Relaxed structures from a DFT study of the aqueous cleavage of the Ge-Ge bond of GeH(GeH3)(OH)-GeH3 (a cluster model of germanium) by HF; 3 further explicit waters

They can include metastable forms and fragments. Learned potentials proposed many of the starting structures.

The reactants' complex (1 F, 3 Ge, 15 H and 4 O atoms, singlet), relaxed in B3LYP-D4 in a continuum of water:
23
pbc="F F F"
O 1.061 0.708 1.093
Ge 1.219 1.342 -0.662
Ge -0.178 3.34 -0.745
Ge 0.551 -0.467 -2.162
F 2.101 -1.343 1.647
O -1.995 -1.863 0.431
O -1.544 0.535 1.636
O 0.285 -3.253 1.035
H 1.635 -0.409 1.389
H 2.731 1.639 -0.729
H 0.289 4.373 0.299
H -1.638 2.947 -0.448
H -0.1 3.963 -2.151
H 1.114 -1.812 -1.669
H -0.986 -0.556 -2.229
H 1.09 -0.18 -3.578
H -1.769 -0.319 1.181
H -1.966 -1.726 -0.529
H -1.177 -2.383 0.635
H 0.095 0.646 1.352
H -1.956 1.226 1.094
H 0.972 -2.596 1.291
H 0.168 -3.813 1.818

The products' complex (1 F, 3 Ge, 15 H and 4 O atoms, singlet), relaxed in B3LYP-D4 in a continuum of water:
23
pbc="F F F"
O -0.827 0.257 1.684
Ge 0.251 1.463 0.924
Ge 0.709 1.119 -1.451
Ge -3.511 1.331 -0.608
F 1.843 1.155 1.781
O -0.801 -2.116 0.368
O 3.407 -0.948 0.964
O 1.716 -2.391 -0.64
H -3.075 -0.09 -0.997
H -0.154 2.819 1.517
H -0.199 -0.004 -1.968
H 0.414 2.435 -2.187
H 2.19 0.74 -1.602
H -4.069 1.33 0.825
H -4.598 1.823 -1.582
H -2.299 2.278 -0.684
H 2.882 -0.195 1.309
H -0.937 -2.865 0.968
H -0.817 -0.617 1.21
H 3.669 -1.452 1.75
H 0.114 -2.24 0.004
H 1.751 -1.962 -1.508
H 2.341 -1.872 -0.075

An intermediate (1 F, 3 Ge, 15 H and 4 O atoms, singlet), relaxed in B3LYP-D4 in a continuum of water:
23
pbc="F F F"
O -1.989 -0.272 -1.204
Ge 0.512 0.043 -1.042
Ge 0.352 0.47 -3.435
Ge -0.053 1.838 0.51
F 2.398 0.063 -0.801
O -2.285 -1.365 1.263
O 0.132 -1.6 2.558
O 2.541 -0.408 1.881
H -2.47 0.568 -1.252
H 0.323 -1.411 -0.581
H -0.079 -0.806 -4.183
H 1.715 0.94 -3.981
H -0.696 1.572 -3.684
H -1.111 2.752 -0.139
H -0.615 1.291 1.834
H 1.212 2.67 0.807
H -2.831 -0.839 1.867
H -1.398 -1.414 1.699
H -2.18 -0.635 -0.3
H 0.36 -2.534 2.681
H 0.974 -1.168 2.274
H 2.599 -0.216 0.92
H 2.589 0.461 2.308

An intermediate (1 F, 3 Ge, 15 H and 4 O atoms, singlet), relaxed in B3LYP-D4 in a continuum of water:
23
pbc="F F F"
O 0.722 -0.888 -0.774
Ge -0.792 -1.612 -1.451
Ge -1.927 -3.104 0.11
Ge 0.607 -0.526 2.491
F -1.877 -0.152 -1.63
O 1.405 1.503 -1.371
O -0.867 2.32 -2.258
O 1.919 2.581 0.911
H 0.696 -0.852 0.239
H -0.458 -1.942 -2.912
H -0.867 -4.03 0.724
H -2.595 -2.232 1.18
H -2.971 -3.908 -0.68
H -0.743 -0.42 3.335
H 1.439 -1.269 3.633
H 1.121 0.942 2.915
H -1.374 1.505 -2.056
H 1.629 1.943 -0.473
H 1.164 0.522 -1.165
H -1.279 3.019 -1.725
H 0.535 1.92 -1.718
H 2.868 2.726 1.06
H 1.644 1.954 1.615
